Relaxed structures from a DFT study of Al(C2H5)I2 adsorbed on Al-terminated θ-CuAl2(001)

They can include metastable forms and reference structures, such as a clean host or a free molecule. Learned potentials proposed many of the starting structures, and made any amorphous part.

A slab (Al65C2Cu24H5I2), relaxed in rev-vdW-DF2 with the first 48 atoms held:
98
Lattice="12.0884 0 0 0 12.0884 0 0 0 25" pbc="T T F"
Al 3.979 0.957 6
Al 10.023 0.957 6
Al 0.957 2.065 6
Al 7.001 2.065 6
Al 5.088 3.979 6
Al 11.132 3.979 6
Al 2.065 5.088 6
Al 8.11 5.088 6
Al 3.979 7.001 6
Al 10.023 7.001 6
Al 0.957 8.11 6
Al 7.001 8.11 6
Al 5.088 10.023 6
Al 11.132 10.023 6
Al 2.065 11.132 6
Al 8.11 11.132 6
Cu 0 0 7.218
Cu 6.044 0 7.218
Cu 3.022 3.022 7.218
Cu 9.066 3.022 7.218
Cu 0 6.044 7.218
Cu 6.044 6.044 7.218
Cu 3.022 9.066 7.218
Cu 9.066 9.066 7.218
Al 2.065 0.957 8.435
Al 8.11 0.957 8.435
Al 5.088 2.065 8.435
Al 11.132 2.065 8.435
Al 0.957 3.979 8.435
Al 7.001 3.979 8.435
Al 3.979 5.088 8.435
Al 10.023 5.088 8.435
Al 2.065 7.001 8.435
Al 8.11 7.001 8.435
Al 5.088 8.11 8.435
Al 11.132 8.11 8.435
Al 0.957 10.023 8.435
Al 7.001 10.023 8.435
Al 3.979 11.132 8.435
Al 10.023 11.132 8.435
Cu 0 0 9.653
Cu 6.044 0 9.653
Cu 3.022 3.022 9.653
Cu 9.066 3.022 9.653
Cu 0 6.044 9.653
Cu 6.044 6.044 9.653
Cu 3.022 9.066 9.653
Cu 9.066 9.066 9.653
Al 3.975 0.936 10.79
Al 10.01 0.944 10.817
Al 0.96 2.083 10.831
Al 6.987 2.06 10.816
Al 5.089 3.959 10.818
Al 11.148 3.981 10.821
Al 2.092 5.123 10.782
Al 8.113 5.098 10.823
Al 10.006 6.996 10.813
Al 0.965 8.115 10.844
Al 6.959 8.116 10.785
Al 11.152 10.011 10.796
Al 2.091 11.141 10.797
Al 8.106 11.126 10.835
Al 3.989 7.019 10.853
Al 5.064 10.003 10.853
Cu 0.017 0.03 12.122
Cu 3.029 3.019 12.124
Cu 9.069 3.029 12.131
Cu 6.032 6.007 12.107
Cu 0.006 6.082 12.135
Cu 3.021 9.063 12.147
Cu 9.047 9.07 12.12
Cu 6.038 12.036 12.142
Al 2.211 0.836 13.035
Al 6.858 9.826 13.029
Al 8.15 0.913 13.101
Al 5.09 2.022 13.123
Al 11.2 2.151 13.084
Al 6.939 3.898 13.091
Al 0.971 4.017 13.119
Al 3.864 5.17 13.05
Al 9.966 5.163 13.089
Al 8.071 7.001 13.118
Al 11.152 8.194 13.077
Al 0.939 10.043 13.103
Al 10.023 11.154 13.104
Al 1.997 7.066 13.317
Al 4.947 7.885 13.349
Al 4.047 11.037 13.342
Al 4.334 7.924 15.843
I 1.659 7.43 16.092
I 4.35 10.665 16.108
H 7.208 6.854 16.358
H 7.103 8.402 17.216
C 6.817 7.339 17.269
C 5.296 7.164 17.394
H 5.034 6.093 17.456
H 7.356 6.9 18.124
H 4.922 7.626 18.323

A slab (Al65C2Cu24H5I2), relaxed in rev-vdW-DF2 with the first 48 atoms held:
98
Lattice="12.0884 0 0 0 12.0884 0 0 0 25" pbc="T T F"
Al 3.979 0.957 6
Al 10.023 0.957 6
Al 0.957 2.065 6
Al 7.001 2.065 6
Al 5.088 3.979 6
Al 11.132 3.979 6
Al 2.065 5.088 6
Al 8.11 5.088 6
Al 3.979 7.001 6
Al 10.023 7.001 6
Al 0.957 8.11 6
Al 7.001 8.11 6
Al 5.088 10.023 6
Al 11.132 10.023 6
Al 2.065 11.132 6
Al 8.11 11.132 6
Cu 0 0 7.218
Cu 6.044 0 7.218
Cu 3.022 3.022 7.218
Cu 9.066 3.022 7.218
Cu 0 6.044 7.218
Cu 6.044 6.044 7.218
Cu 3.022 9.066 7.218
Cu 9.066 9.066 7.218
Al 2.065 0.957 8.435
Al 8.11 0.957 8.435
Al 5.088 2.065 8.435
Al 11.132 2.065 8.435
Al 0.957 3.979 8.435
Al 7.001 3.979 8.435
Al 3.979 5.088 8.435
Al 10.023 5.088 8.435
Al 2.065 7.001 8.435
Al 8.11 7.001 8.435
Al 5.088 8.11 8.435
Al 11.132 8.11 8.435
Al 0.957 10.023 8.435
Al 7.001 10.023 8.435
Al 3.979 11.132 8.435
Al 10.023 11.132 8.435
Cu 0 0 9.653
Cu 6.044 0 9.653
Cu 3.022 3.022 9.653
Cu 9.066 3.022 9.653
Cu 0 6.044 9.653
Cu 6.044 6.044 9.653
Cu 3.022 9.066 9.653
Cu 9.066 9.066 9.653
Al 3.973 0.916 10.786
Al 10.029 0.943 10.816
Al 0.962 2.062 10.835
Al 6.99 2.068 10.823
Al 5.092 3.961 10.813
Al 11.144 3.966 10.817
Al 2.077 5.108 10.795
Al 8.108 5.104 10.821
Al 3.974 7.009 10.844
Al 10.006 7.004 10.832
Al 0.947 8.135 10.797
Al 6.966 8.136 10.781
Al 11.152 10.02 10.791
Al 8.13 11.133 10.818
Al 5.07 10.032 10.853
Al 2.086 11.109 10.852
Cu 3.018 3.003 12.119
Cu 9.059 3.026 12.131
Cu 6.007 6.048 12.133
Cu 12.057 6.062 12.122
Cu 3.026 9.065 12.147
Cu 9.07 9.074 12.125
Cu 0.053 12.082 12.144
Cu 6.082 12.075 12.107
Al 2.262 0.815 13.029
Al 11.253 8.256 13.037
Al 8.191 0.896 13.091
Al 5.084 2.021 13.124
Al 11.174 2.106 13.103
Al 6.921 3.918 13.088
Al 0.934 3.979 13.103
Al 3.893 5.108 13.076
Al 9.935 5.159 13.084
Al 2.045 6.983 13.103
Al 8.069 7.017 13.121
Al 6.918 9.908 13.05
Al 10.066 11.135 13.125
Al 5.025 8.04 13.314
Al 1.054 10.091 13.345
Al 4.204 10.991 13.349
Al 4.147 10.386 15.843
I 4.659 7.7 16.076
I 1.425 10.389 16.126
H 6.83 11.86 16.256
H 6.997 10.317 17.113
C 6.557 11.325 17.182
C 5.033 11.269 17.374
H 4.616 0.2 17.459
H 7.061 11.843 18.014
H 4.776 10.748 18.311

A slab (Al65C2Cu24H5I2), relaxed in rev-vdW-DF2 with the first 48 atoms held:
98
Lattice="12.0884 0 0 0 12.0884 0 0 0 25" pbc="T T F"
Al 3.979 0.957 6
Al 10.023 0.957 6
Al 0.957 2.065 6
Al 7.001 2.065 6
Al 5.088 3.979 6
Al 11.132 3.979 6
Al 2.065 5.088 6
Al 8.11 5.088 6
Al 3.979 7.001 6
Al 10.023 7.001 6
Al 0.957 8.11 6
Al 7.001 8.11 6
Al 5.088 10.023 6
Al 11.132 10.023 6
Al 2.065 11.132 6
Al 8.11 11.132 6
Cu 0 0 7.218
Cu 6.044 0 7.218
Cu 3.022 3.022 7.218
Cu 9.066 3.022 7.218
Cu 0 6.044 7.218
Cu 6.044 6.044 7.218
Cu 3.022 9.066 7.218
Cu 9.066 9.066 7.218
Al 2.065 0.957 8.435
Al 8.11 0.957 8.435
Al 5.088 2.065 8.435
Al 11.132 2.065 8.435
Al 0.957 3.979 8.435
Al 7.001 3.979 8.435
Al 3.979 5.088 8.435
Al 10.023 5.088 8.435
Al 2.065 7.001 8.435
Al 8.11 7.001 8.435
Al 5.088 8.11 8.435
Al 11.132 8.11 8.435
Al 0.957 10.023 8.435
Al 7.001 10.023 8.435
Al 3.979 11.132 8.435
Al 10.023 11.132 8.435
Cu 0 0 9.653
Cu 6.044 0 9.653
Cu 3.022 3.022 9.653
Cu 9.066 3.022 9.653
Cu 0 6.044 9.653
Cu 6.044 6.044 9.653
Cu 3.022 9.066 9.653
Cu 9.066 9.066 9.653
Al 3.974 0.94 10.813
Al 10.01 0.944 10.817
Al 0.959 2.082 10.821
Al 6.989 2.086 10.796
Al 5.092 3.988 10.844
Al 11.149 3.982 10.831
Al 2.101 5.114 10.782
Al 8.119 5.112 10.797
Al 10.003 6.997 10.79
Al 0.937 8.111 10.818
Al 5.094 9.982 10.786
Al 11.126 10.009 10.816
Al 2.076 11.135 10.823
Al 8.104 11.128 10.835
Al 3.997 7.011 10.853
Al 6.981 8.087 10.853
Cu 0.007 0.003 12.13
Cu 3.06 3.029 12.135
Cu 9.096 3.039 12.122
Cu 6.041 6.044 12.147
Cu 12.086 6.051 12.124
Cu 2.985 9.054 12.107
Cu 9.014 9.06 12.142
Cu 6.048 12.069 12.12
Al 9.903 5.232 13.035
Al 2.149 6.886 13.05
Al 6.804 9.88 13.029
Al 2.142 0.899 13.089
Al 8.132 0.956 13.104
Al 5.172 2.086 13.077
Al 11.217 2.134 13.084
Al 0.994 3.993 13.118
Al 7.021 3.961 13.103
Al 11.089 8.112 13.123
Al 0.876 9.961 13.091
Al 3.979 11.093 13.119
Al 9.98 11.172 13.101
Al 4.044 5.019 13.318
Al 8.016 7.068 13.341
Al 4.862 7.969 13.352
Al 4.907 7.359 15.847
I 4.408 4.684 16.093
I 7.648 7.369 16.106
H 3.9 10.251 16.394
C 4.37 9.837 17.303
H 5.44 10.1 17.261
C 4.162 8.318 17.406
H 3.085 8.079 17.462
H 3.937 10.374 18.162
H 4.612 7.922 18.332

A slab (Al65C2Cu24H5I2), relaxed in rev-vdW-DF2 with the first 48 atoms held:
98
Lattice="12.0884 0 0 0 12.0884 0 0 0 25" pbc="T T F"
Al 3.979 0.957 6
Al 10.023 0.957 6
Al 0.957 2.065 6
Al 7.001 2.065 6
Al 5.088 3.979 6
Al 11.132 3.979 6
Al 2.065 5.088 6
Al 8.11 5.088 6
Al 3.979 7.001 6
Al 10.023 7.001 6
Al 0.957 8.11 6
Al 7.001 8.11 6
Al 5.088 10.023 6
Al 11.132 10.023 6
Al 2.065 11.132 6
Al 8.11 11.132 6
Cu 0 0 7.218
Cu 6.044 0 7.218
Cu 3.022 3.022 7.218
Cu 9.066 3.022 7.218
Cu 0 6.044 7.218
Cu 6.044 6.044 7.218
Cu 3.022 9.066 7.218
Cu 9.066 9.066 7.218
Al 2.065 0.957 8.435
Al 8.11 0.957 8.435
Al 5.088 2.065 8.435
Al 11.132 2.065 8.435
Al 0.957 3.979 8.435
Al 7.001 3.979 8.435
Al 3.979 5.088 8.435
Al 10.023 5.088 8.435
Al 2.065 7.001 8.435
Al 8.11 7.001 8.435
Al 5.088 8.11 8.435
Al 11.132 8.11 8.435
Al 0.957 10.023 8.435
Al 7.001 10.023 8.435
Al 3.979 11.132 8.435
Al 10.023 11.132 8.435
Cu 0 0 9.653
Cu 6.044 0 9.653
Cu 3.022 3.022 9.653
Cu 9.066 3.022 9.653
Cu 0 6.044 9.653
Cu 6.044 6.044 9.653
Cu 3.022 9.066 9.653
Cu 9.066 9.066 9.653
Al 3.963 0.948 10.823
Al 9.996 0.93 10.812
Al 0.939 2.083 10.809
Al 6.983 2.087 10.808
Al 5.098 3.986 10.828
Al 11.13 3.976 10.823
Al 2.077 5.103 10.805
Al 8.109 5.097 10.806
Al 3.97 6.998 10.815
Al 9.99 6.982 10.813
Al 0.93 8.126 10.802
Al 5.113 10.001 10.849
Al 11.129 10.013 10.815
Al 2.07 11.143 10.816
Al 8.096 11.123 10.823
Al 7 8.117 10.874
Cu 6.015 0.022 12.108
Cu 3.027 3.02 12.126
Cu 9.063 2.999 12.118
Cu 12.063 6.043 12.12
Cu 9.047 9.038 12.113
Cu 3.011 9.069 12.109
Cu 12.064 12.083 12.122
Cu 6.045 6.085 12.171
Al 2.059 0.938 13.107
Al 8.118 0.907 13.092
Al 5.157 2.146 13.092
Al 11.175 2.106 13.088
Al 0.939 3.964 13.105
Al 7.023 4.004 13.141
Al 3.92 5.121 13.095
Al 9.926 5.133 13.057
Al 2.053 6.975 13.084
Al 11.146 8.144 13.103
Al 0.92 9.993 13.106
Al 6.976 10.048 13.118
Al 9.97 11.127 13.11
Al 3.916 11.182 13.102
Al 4.966 8.065 13.235
Al 8.116 7.023 13.281
Al 6.553 9.613 15.655
I 4.298 8.165 16.01
I 8.304 7.606 16.069
H 8.133 0.227 16.218
H 5.783 11.648 16.949
C 6.641 10.967 17.094
C 7.954 11.757 17.152
H 8.822 11.094 17.299
H 7.957 0.4 17.975
H 6.457 10.44 18.047

A slab (Al65C2Cu24H5I2), relaxed in rev-vdW-DF2 with the first 48 atoms held:
98
Lattice="12.0884 0 0 0 12.0884 0 0 0 25" pbc="T T F"
Al 3.979 0.957 6
Al 10.023 0.957 6
Al 0.957 2.065 6
Al 7.001 2.065 6
Al 5.088 3.979 6
Al 11.132 3.979 6
Al 2.065 5.088 6
Al 8.11 5.088 6
Al 3.979 7.001 6
Al 10.023 7.001 6
Al 0.957 8.11 6
Al 7.001 8.11 6
Al 5.088 10.023 6
Al 11.132 10.023 6
Al 2.065 11.132 6
Al 8.11 11.132 6
Cu 0 0 7.218
Cu 6.044 0 7.218
Cu 3.022 3.022 7.218
Cu 9.066 3.022 7.218
Cu 0 6.044 7.218
Cu 6.044 6.044 7.218
Cu 3.022 9.066 7.218
Cu 9.066 9.066 7.218
Al 2.065 0.957 8.435
Al 8.11 0.957 8.435
Al 5.088 2.065 8.435
Al 11.132 2.065 8.435
Al 0.957 3.979 8.435
Al 7.001 3.979 8.435
Al 3.979 5.088 8.435
Al 10.023 5.088 8.435
Al 2.065 7.001 8.435
Al 8.11 7.001 8.435
Al 5.088 8.11 8.435
Al 11.132 8.11 8.435
Al 0.957 10.023 8.435
Al 7.001 10.023 8.435
Al 3.979 11.132 8.435
Al 10.023 11.132 8.435
Cu 0 0 9.653
Cu 6.044 0 9.653
Cu 3.022 3.022 9.653
Cu 9.066 3.022 9.653
Cu 0 6.044 9.653
Cu 6.044 6.044 9.653
Cu 3.022 9.066 9.653
Cu 9.066 9.066 9.653
Al 9.983 0.936 10.786
Al 0.926 2.088 10.78
Al 5.123 3.946 10.78
Al 11.127 3.978 10.822
Al 2.069 5.104 10.809
Al 8.11 5.092 10.809
Al 3.965 6.982 10.801
Al 10.008 6.985 10.815
Al 0.942 8.121 10.812
Al 6.976 8.144 10.785
Al 11.143 10.018 10.81
Al 8.094 11.149 10.82
Al 2.084 11.169 10.764
Al 4.001 0.983 10.895
Al 6.999 2.037 10.891
Al 5.089 10.059 10.861
Cu 12.062 0.004 12.095
Cu 2.989 3.039 12.09
Cu 9.047 3.029 12.126
Cu 12.077 6.045 12.133
Cu 6.042 6.059 12.091
Cu 3.018 9.034 12.107
Cu 9.093 9.058 12.107
Cu 6.002 0.063 12.394
Al 3.719 11.173 13.046
Al 9.947 11.188 13.034
Al 1.966 1.031 13.135
Al 11.134 2.081 13.082
Al 0.902 3.943 13.091
Al 6.944 3.974 13.082
Al 3.979 5.097 13.09
Al 9.959 5.141 13.099
Al 2.109 6.938 13.092
Al 8.105 7 13.098
Al 5.13 8.141 13.061
Al 11.206 8.173 13.085
Al 7.037 9.938 13.105
Al 0.963 10.039 13.101
Al 8.185 1.022 13.287
Al 4.98 2.264 13.277
Al 5.765 12.018 14.916
H 4.074 9.26 15.554
I 3.995 1.885 15.926
I 7.937 1.347 16.011
H 6.418 9.937 16.272
C 4.244 9.898 16.44
C 5.575 10.645 16.356
H 3.39 10.591 16.509
H 4.205 9.237 17.322
H 5.75 11.226 17.279
